Relaxed crystal structures

K4CoMo3O12 (P-1), relaxed in r2SCAN+U:
{"group": "P-1", "cell": {"a": 7.82, "b": 9.916, "c": 9.912, "alpha": 93.55, "beta": 106.03, "gamma": 106.23}, "sites": [["K", "1a", 0, 0, 0], ["K", "1d", 0.5, 0, 0], ["K", "2i", 0.1402, 0.8826, 0.5662], ["K", "2i", 0.2476, 0.4738, 0.5288], ["K", "2i", 0.2825, 0.7765, 0.2386], ["Co", "2i", 0.3375, 0.4475, 0.1282], ["Mo", "2i", 0.1138, 0.6085, 0.8509], ["Mo", "2i", 0.2632, 0.2587, 0.817], ["Mo", "2i", 0.3809, 0.188, 0.3606], ["O", "2i", 0.0573, 0.2717, 0.6978], ["O", "2i", 0.1004, 0.6281, 0.6734], ["O", "2i", 0.1122, 0.4978, 0.1476], ["O", "2i", 0.1743, 0.778, 0.949], ["O", "2i", 0.2061, 0.1335, 0.4426], ["O", "2i", 0.2556, 0.2685, 0.9967], ["O", "2i", 0.2907, 0.5284, 0.9213], ["O", "2i", 0.271, 0.0856, 0.7846], ["O", "2i", 0.3421, 0.0576, 0.2164], ["O", "2i", 0.3833, 0.3594, 0.3088], ["O", "2i", 0.4003, 0.7868, 0.5136], ["O", "2i", 0.4654, 0.3701, 0.7812]]}
